Relaxed surfaces of NiP (Cmc21)

Miller indices refer to the conventional cell with roughly a = 10.2 Å, b = 5.9 Å, c = 4.9 Å. A slab's termination, or an adsorbate's site, needn't be the most stable one. Unless it was free, the lattice is the bulk crystal's, which may come from another functional.

A (100) slab (18 Ni and 18 P atoms), relaxed in r2SCAN:
36
Lattice="4.941 0 0 0 5.8906 0 0 0 27.3125" pbc="T T F"
P 4.066 1.754 6.915
P 1.595 4.136 6.915
Ni 2.416 0.324 7.326
Ni 4.887 5.566 7.326
P 0.828 1.144 8.601
Ni 2.499 2.639 8.57
Ni 0.028 3.252 8.57
P 3.298 4.746 8.601
Ni 2.378 0.281 10.135
Ni 4.849 5.61 10.135
P 3.977 1.866 10.216
P 1.507 4.025 10.216
P 1.487 1.089 12.024
P 3.958 4.802 12.024
Ni 4.801 2.648 12.15
Ni 2.33 3.243 12.15
Ni 4.93 0.302 13.656
P 3.269 1.847 13.656
P 0.798 4.043 13.656
Ni 2.459 5.589 13.656
Ni 4.801 2.648 15.163
Ni 2.33 3.243 15.163
P 1.487 1.089 15.288
P 3.958 4.802 15.288
P 3.977 1.866 17.096
P 1.507 4.025 17.096
Ni 2.378 0.281 17.178
Ni 4.849 5.61 17.178
P 0.828 1.144 18.711
Ni 2.499 2.639 18.743
Ni 0.028 3.252 18.743
P 3.298 4.746 18.711
Ni 2.416 0.324 19.986
Ni 4.887 5.566 19.986
P 4.066 1.754 20.397
P 1.595 4.136 20.397

A (311) slab (30 Ni and 30 P atoms), relaxed in r2SCAN with the first 20 atoms held:
60
Lattice="7.6537 0 0 0.923 7.6329 0 0 0 26.513" pbc="T T F"
Ni 5.918 4.789 10.984
P 3.689 5.533 11.102
P 0.436 0.455 11.2
Ni 4.393 0.987 12.021
Ni 7.273 6.704 11.977
Ni 1.878 3.564 12.329
P 7.861 2.167 12.98
Ni 5.732 2.937 12.995
P 6.135 5.13 13.304
P 0.948 5.391 13.289
Ni 3.217 5.514 13.303
P 2.881 0.052 13.402
Ni 1.454 7.602 13.5
P 5.956 0.713 13.617
P 3.625 3.267 13.715
Ni 1.886 1.883 14.492
Ni 7.583 3.8 14.536
Ni 5.067 6.377 14.844
P 3.397 4.98 15.495
Ni 1.268 5.75 15.51
Ni 6.206 3.462 7.651
Ni 3.902 5.568 7.67
P 2.326 4.108 7.887
P 2.936 7.463 8.134
P 4.887 1.952 8.224
P 8.398 7.108 8.273
Ni 7.957 4.954 8.417
P 0.422 2.739 8.525
P 5.836 5.398 8.532
Ni 5.178 7.557 8.477
Ni 2.564 1.961 8.554
Ni 4.073 3.776 9.448
Ni 2.211 5.767 9.576
Ni 6.346 0.79 9.754
Ni 2.533 0.124 10.476
P 5.599 7.016 10.523
P 2.917 2.302 10.784
P 5.413 2.575 10.776
Ni 7.669 2.702 10.797
P 0.59 4.865 10.79
P 0.763 0.273 15.827
P 3.197 0.552 15.849
Ni 5.461 0.693 15.812
P 6.058 2.885 15.931
Ni 3.715 2.774 16.037
P 1.475 3.483 16.157
P 6.802 6.115 16.187
Ni 5.058 4.749 16.937
Ni 7.357 1.577 17.246
Ni 3.058 6.589 17.167
P 5.749 0.106 18.023
Ni 3.62 0.91 17.999
P 6.353 3.36 18.246
Ni 0.92 3.464 18.269
Ni 6.997 5.525 18.313
P 4.129 3.068 18.425
P 1.505 1.353 18.728
P 1.681 5.403 18.668
P 4.785 6.351 18.72
Ni 1.013 7.364 18.825

A (221) slab (30 Ni and 30 P atoms), relaxed in r2SCAN with the first 23 atoms held:
60
Lattice="5.8452 0 0 2.877 11.115 0 0 0 25.0011" pbc="T T F"
P 5.012 3.377 10.456
Ni 5.56 7.856 10.523
P 3.982 1.174 10.947
Ni 3.344 4.715 11.226
P 7.973 9.218 11.514
Ni 6.093 1.837 11.747
P 6.776 6.313 11.759
Ni 3.009 7.174 11.846
P 3.893 10.845 12.143
Ni 5.895 9.789 12.164
P 2.045 3.242 12.326
Ni 5.78 4.279 12.401
P 5.012 7.77 12.718
Ni 2.683 1.133 12.785
P 3.982 5.567 13.208
Ni 3.344 9.108 13.487
P 5.096 2.496 13.776
Ni 6.093 6.23 14.009
P 6.776 10.706 14.021
Ni 0.132 0.452 14.108
Ni 3.018 3.067 14.426
P 6.861 4.123 14.405
P 2.045 7.635 14.588
P 2.054 0.354 7.164
P 3.58 8.507 7.327
P 3.773 1.883 7.376
Ni 3.36 4.028 7.428
P 4.892 5.579 7.73
Ni 5.76 0.911 7.796
Ni 2.806 6.512 8.012
Ni 5.663 9.272 7.966
P 7.896 9.966 8.109
P 6.472 7.19 8.153
Ni 5.691 3.52 8.383
Ni 3.412 0.314 9.017
P 1.952 4.58 8.972
P 0.992 1.843 9.403
Ni 3.055 2.718 9.574
Ni 3.227 8.586 9.582
Ni 5.876 5.472 9.873
P 3.847 6.475 9.932
P 4.972 9.952 10.031
Ni 8.682 10.974 10.184
Ni 5.853 8.672 14.629
P 2.154 1.102 15.006
Ni 2.745 5.576 15.01
Ni 6.335 2.386 15.622
P 4.065 9.888 15.591
P 4.804 6.526 16.029
Ni 6.095 10.647 16.159
Ni 6.864 6.886 16.422
Ni 3.199 8.017 16.391
P 3.681 4.032 16.476
Ni 5.868 4.633 16.671
Ni 2.9 2.02 16.841
P 7.003 8.882 17.097
Ni 8.451 10.43 17.053
P 4.971 1.373 17.236
P 2.102 5.308 17.426
P 0.805 2.751 17.762
